Relaxed structures from a DFT study of one Ni atom on free-standing monolayer 1H-TaS2 with one S vacancy in the upper face

They can include metastable forms and reference structures, such as a clean host or a free molecule. Learned potentials proposed many of the starting structures, and made any amorphous part.

A slab (NiS31Ta16, net moment 2 μB), relaxed in rev-vdW-DF2:
48
Lattice="13.3021 0 0 -6.6511 11.52 0 0 0 17" pbc="T T F"
S 1.699 2.938 6.484
S 5.024 2.904 6.536
S 8.306 2.898 6.549
S -1.649 2.956 6.514
S 6.66 5.737 6.536
S -4.945 8.611 6.501
S 4.967 8.599 6.483
S -3.268 11.517 6.502
S 3.277 11.49 6.513
S 6.66 0.012 6.61
S -3.319 5.766 6.61
S 0.012 5.77 6.553
S 3.341 5.764 6.588
S 1.671 8.645 6.553
S -1.661 8.652 6.571
S 0.021 0.001 7.096
Ta 11.41 1.105 8.026
Ta 6.639 9.335 8.048
Ta 4.967 1.035 8.127
Ta 8.348 1.022 8.141
Ta 1.897 1.123 8.05
Ta 3.375 3.809 8.122
Ta 6.665 3.845 8.129
Ta 9.953 3.8 8.141
Ta 0.04 3.857 8.105
Ta -1.625 6.73 8.138
Ta 1.66 6.734 8.128
Ta 5.051 6.713 8.122
Ta 8.25 6.721 8.126
Ta -3.329 9.615 8.105
Ta 0.021 9.583 8.138
Ta 3.342 9.578 8.104
S 6.642 0.018 9.666
S 1.662 2.888 9.696
S 5.009 2.903 9.717
S 8.304 2.899 9.725
S -1.597 2.962 9.714
S -3.334 5.779 9.666
S 0.025 5.759 9.698
S 3.343 5.764 9.663
S 6.653 5.751 9.717
S 1.688 8.639 9.697
S -4.987 8.684 9.685
S -1.682 8.665 9.689
S 4.993 8.658 9.695
S 3.299 11.442 9.714
S -3.351 11.516 9.686
Ni 11.617 0.985 10.517

A slab (NiS31Ta16, net moment 2 μB), relaxed in rev-vdW-DF2:
48
Lattice="13.3021 0 0 -6.6511 11.52 0 0 0 17" pbc="T T F"
S 1.678 2.948 6.831
S -3.261 11.505 6.834
S -1.666 2.939 6.857
S 5.005 2.896 6.912
S 8.291 2.887 6.93
S 6.641 5.744 6.931
S -0.002 5.763 6.919
S -4.942 8.614 6.853
S -1.663 8.64 6.922
S 4.908 8.613 6.907
S 3.26 11.466 6.912
S 3.324 5.771 6.977
S 9.971 5.759 6.977
S 1.677 8.647 6.961
S 0.006 11.517 6.979
S 0.02 0.017 7.346
Ta 1.883 1.09 8.355
Ta 11.43 1.071 8.392
Ta 6.638 9.37 8.386
Ta 4.96 0.999 8.487
Ta 8.337 0.986 8.511
Ta 0.007 3.837 8.457
Ta 3.339 3.801 8.487
Ta 6.636 3.833 8.496
Ta 9.96 3.792 8.502
Ta -1.618 6.74 8.508
Ta 1.621 6.73 8.519
Ta 5.021 6.729 8.511
Ta 8.27 6.735 8.5
Ta -3.325 9.605 8.457
Ta -0.008 9.553 8.517
Ta 3.263 9.561 8.585
S 6.626 0.003 10.036
S -1.617 2.848 10.04
S 1.626 2.84 10.031
S 3.316 5.741 10.041
S 9.971 5.759 10.03
S -4.998 8.7 10.037
S -3.383 11.509 10.027
S 4.986 2.885 10.07
S 8.297 2.904 10.074
S -0.015 5.713 10.073
S 6.659 5.739 10.073
S 1.635 8.623 10.123
S -1.714 8.654 10.069
Ni 5.31 10.751 10.061
S 9.901 0.017 10.169
S 4.968 8.573 10.169

A slab (NiS31Ta16, net moment 2 μB), relaxed in rev-vdW-DF2:
48
Lattice="13.3021 0 0 -6.6511 11.52 0 0 0 17" pbc="T T F"
S -1.652 2.986 6.793
S 3.244 11.465 6.793
S 3.272 0.04 6.898
S 6.597 0.026 6.933
S 4.96 2.921 6.944
S 8.244 2.925 6.862
S -0.025 5.782 6.923
S 6.605 5.771 6.944
S 9.932 5.802 6.933
S -1.714 8.674 6.902
S 1.636 8.659 6.924
S 8.256 8.675 6.898
S 1.651 2.902 6.996
S 3.293 5.784 6.996
S 4.968 8.647 6.995
Ni -5.458 10.837 7.274
Ta 11.302 1.16 8.279
Ta 8.285 1.04 8.435
Ta 9.898 3.833 8.435
Ta 4.972 1.032 8.521
Ta -0.023 3.891 8.49
Ta 6.636 3.853 8.5
Ta 8.248 6.705 8.521
Ta -1.692 6.764 8.479
Ta 1.595 6.764 8.515
Ta -3.288 9.584 8.502
Ta -0.048 9.611 8.479
Ta 3.274 9.601 8.49
Ta 3.362 3.862 8.558
Ta 4.992 6.685 8.559
Ta 2.028 1.213 8.741
Ta 6.62 9.166 8.739
S 13.274 0.022 8.963
S 6.67 0.03 10.018
S 9.962 0.041 9.992
S 11.601 2.88 9.992
S 9.964 5.737 10.018
S 5.017 2.908 10.111
S 8.298 2.894 10.052
S 6.645 5.728 10.111
S -0.057 5.776 10.06
S 3.271 5.797 10.091
S -1.679 8.654 10.073
S 1.625 8.688 10.06
S 1.593 3.031 10.207
S -4.903 8.592 10.192
S 4.828 8.632 10.206
S -3.237 11.477 10.192

A slab (NiS31Ta16, net moment 2 μB), relaxed in rev-vdW-DF2:
48
Lattice="13.3021 0 0 -6.6511 11.52 0 0 0 17" pbc="T T F"
S -1.625 3.013 6.795
S -4.855 8.614 6.794
S 4.868 8.575 6.81
S 3.211 11.456 6.819
S 8.259 2.892 6.888
S 6.63 5.714 6.892
S -3.298 5.776 6.911
S 0.025 5.759 6.939
S 1.655 8.638 6.941
S -1.649 8.664 6.938
S 3.311 0.02 7
S 6.616 0.012 6.986
S 1.667 2.862 6.998
S 4.976 2.877 6.961
S 3.311 5.726 6.985
S 0.003 0.004 8.024
Ta 11.25 1.202 8.27
Ta 6.657 9.147 8.256
Ta 9.916 3.851 8.447
Ta 8.295 6.672 8.447
Ta 8.305 1.028 8.48
Ta 6.646 3.839 8.502
Ta 0.003 3.874 8.51
Ta -1.625 6.742 8.491
Ta 1.652 6.735 8.526
Ta 5.036 6.682 8.482
Ta -3.286 9.579 8.51
Ta 0.008 9.591 8.525
Ta 3.273 9.573 8.506
Ta 4.981 1.006 8.563
Ta 3.364 3.815 8.563
Ta 1.974 1.14 8.711
Ni 5.439 10.822 9.722
S 11.624 2.886 10.01
S -3.322 5.763 10.013
S 8.304 8.631 10.003
S 6.686 0.008 10.066
S 10.006 0.016 10.109
S 5.027 2.906 10.126
S 8.315 2.905 10.063
S -0.007 5.76 10.084
S 3.344 5.787 10.068
S 6.669 5.756 10.06
S -1.665 8.635 10.084
S 1.688 8.656 10.095
S 5.016 8.661 10.105
S 1.62 2.961 10.205
S -3.281 11.445 10.206

A slab (NiS31Ta16, net moment 2 μB), relaxed in rev-vdW-DF2:
48
Lattice="13.3021 0 0 -6.6511 11.52 0 0 0 17" pbc="T T F"
S 1.621 2.962 6.795
S -3.28 11.445 6.793
S 6.686 0.007 6.934
S 10.005 0.018 6.891
S 5.028 2.906 6.875
S 8.315 2.905 6.938
S -0.008 5.76 6.917
S 3.344 5.788 6.933
S 6.669 5.756 6.941
S -1.666 8.634 6.917
S 1.687 8.655 6.905
S 5.015 8.659 6.895
S 11.624 2.886 6.991
S -3.322 5.763 6.989
S 8.303 8.631 6.997
Ni 5.44 10.821 7.276
Ta 1.975 1.139 8.288
Ta 4.981 1.007 8.437
Ta 3.364 3.815 8.438
Ta 8.304 1.027 8.52
Ta 6.646 3.838 8.499
Ta 0.003 3.874 8.491
Ta -1.625 6.742 8.511
Ta 1.651 6.735 8.475
Ta 5.036 6.682 8.519
Ta -3.286 9.579 8.491
Ta 0.008 9.59 8.476
Ta 3.272 9.572 8.494
Ta 9.916 3.851 8.554
Ta 8.295 6.672 8.554
Ta 11.25 1.201 8.729
Ta 6.657 9.148 8.744
S 0.003 0.005 8.974
S 3.31 0.02 10.001
S 6.615 0.012 10.015
S 1.667 2.862 10.002
S 4.977 2.877 10.04
S 3.311 5.726 10.016
S 8.26 2.892 10.113
S 6.631 5.714 10.109
S -3.298 5.776 10.09
S 0.025 5.758 10.062
S 1.655 8.637 10.06
S -1.65 8.665 10.063
S -1.624 3.012 10.204
S -4.855 8.615 10.207
S 4.868 8.575 10.19
S 3.212 11.456 10.181

A slab (NiS31Ta16, net moment 2 μB), relaxed in rev-vdW-DF2:
48
Lattice="13.3021 0 0 -6.6511 11.52 0 0 0 17" pbc="T T F"
S 3.463 0.041 6.789
S 8.347 8.501 6.787
Ni -5.159 10.659 6.849
S 1.664 2.962 6.93
S -1.631 8.621 6.929
S 4.917 8.597 6.929
S 6.677 0.015 7.02
S 9.942 0.009 7.004
S 5.016 2.911 6.989
S 8.291 2.893 6.985
S 11.614 2.905 7.004
S -0.006 5.746 6.997
S 6.638 5.72 6.989
S 9.977 5.73 7.019
S 3.319 5.763 7.036
S 1.671 8.652 6.997
S 13.236 0.039 7.957
Ta 2.002 1.136 8.468
Ta -1.67 6.741 8.55
Ta 6.668 9.219 8.464
Ta -3.242 9.552 8.461
Ta 4.994 1.006 8.553
Ta 8.301 1.029 8.588
Ta 3.369 3.816 8.573
Ta 6.66 3.835 8.578
Ta 9.911 3.817 8.588
Ta 0.001 3.85 8.561
Ta 1.627 6.74 8.565
Ta 5.029 6.694 8.573
Ta 8.277 6.692 8.552
Ta -0.023 9.596 8.551
Ta 3.317 9.593 8.56
Ta 11.308 1.152 8.664
S 6.64 0.001 10.11
S 1.626 2.871 10.128
S -3.332 5.77 10.11
S -0.016 5.755 10.124
S 3.315 5.766 10.115
S -4.953 8.664 10.08
S -1.688 8.654 10.113
S 1.659 8.656 10.124
S 4.978 8.676 10.126
S -3.328 11.476 10.081
S -1.652 2.942 10.213
S 4.998 2.877 10.151
S 8.284 2.898 10.184
S 6.659 5.753 10.151
S 3.277 11.479 10.212

A slab (NiS31Ta16, net moment 2 μB), relaxed in rev-vdW-DF2:
48
Lattice="13.3021 0 0 -6.6511 11.52 0 0 0 17" pbc="T T F"
S 13.298 0.003 6.885
S -1.651 2.909 6.92
S 1.651 2.918 6.919
S 0.001 5.78 6.936
S -4.959 8.637 6.914
S 1.646 8.628 6.936
S 4.949 8.631 6.919
S -3.308 11.496 6.914
S 3.307 11.496 6.92
S 4.985 2.877 6.959
S 8.307 2.884 6.98
S -3.325 5.767 6.988
S 3.315 5.766 6.977
S 6.651 5.764 6.959
S -1.649 8.632 6.951
S -0.006 11.516 6.987
Ta 1.7 0.989 8.411
Ta 11.597 0.985 8.426
Ta 6.644 9.554 8.411
Ta 4.972 0.976 8.526
Ta 8.326 0.959 8.53
Ta 3.34 3.84 8.526
Ta 9.983 3.829 8.53
Ta -0.006 3.881 8.502
Ta 6.627 3.853 8.539
Ta -1.619 6.725 8.535
Ta 1.63 6.739 8.534
Ta 4.996 6.708 8.526
Ta 8.292 6.726 8.526
Ta -3.3 9.585 8.499
Ta 0.018 9.56 8.534
Ta 3.287 9.585 8.502
S 1.621 2.84 10.048
S 5.002 8.696 10.048
Ni -6.641 11.514 9.96
S 6.643 -0.001 10.077
S -1.618 2.837 10.06
S 4.974 2.872 10.104
S 8.313 2.881 10.089
S 0.002 5.749 10.115
S -3.329 5.767 10.077
S 3.317 5.765 10.083
S 6.651 5.776 10.104
S -1.679 8.65 10.098
S 1.673 8.644 10.115
S -5.011 8.701 10.052
S -3.39 11.509 10.052
S 3.385 11.503 10.06

A slab (NiS31Ta16, net moment 2 μB), relaxed in rev-vdW-DF2:
48
Lattice="13.3021 0 0 -6.6511 11.52 0 0 0 17" pbc="T T F"
S 9.841 0.04 6.796
S 4.95 8.508 6.789
Ni 5.165 10.667 6.841
S -1.667 2.962 6.929
S -4.921 8.604 6.93
S 1.634 8.626 6.931
S 3.366 0.012 6.999
S 6.631 0.015 7.019
S 1.69 2.912 6.998
S 5.008 2.894 6.984
S 8.287 2.916 6.987
S 0.004 5.747 6.994
S 3.323 5.739 7.021
S 6.666 5.725 6.993
S -3.319 5.763 7.036
S -1.67 8.654 6.992
S 0.076 0.047 7.937
Ta 11.309 1.139 8.473
Ta 6.635 9.23 8.466
Ta 3.254 9.562 8.458
Ta 5.005 1.025 8.587
Ta 8.305 1.016 8.552
Ta 3.395 3.821 8.588
Ta 6.639 3.834 8.577
Ta 9.943 3.818 8.571
Ta 0.007 3.852 8.557
Ta -1.628 6.747 8.563
Ta 1.657 6.747 8.551
Ta 5.028 6.69 8.553
Ta 8.283 6.711 8.571
Ta -3.304 9.59 8.562
Ta 0.022 9.59 8.551
Ta 2 1.149 8.654
S 6.668 0.002 10.109
S -1.622 2.873 10.13
S 8.305 2.884 10.15
S -3.314 5.766 10.112
S 0.012 5.753 10.123
S 3.33 5.777 10.109
S 6.647 5.756 10.145
S -4.98 8.684 10.127
S -1.657 8.656 10.128
S 1.693 8.659 10.111
S 4.95 8.667 10.079
S 3.324 11.479 10.076
S 1.654 2.945 10.206
S 5.016 2.899 10.183
S -3.276 11.485 10.211
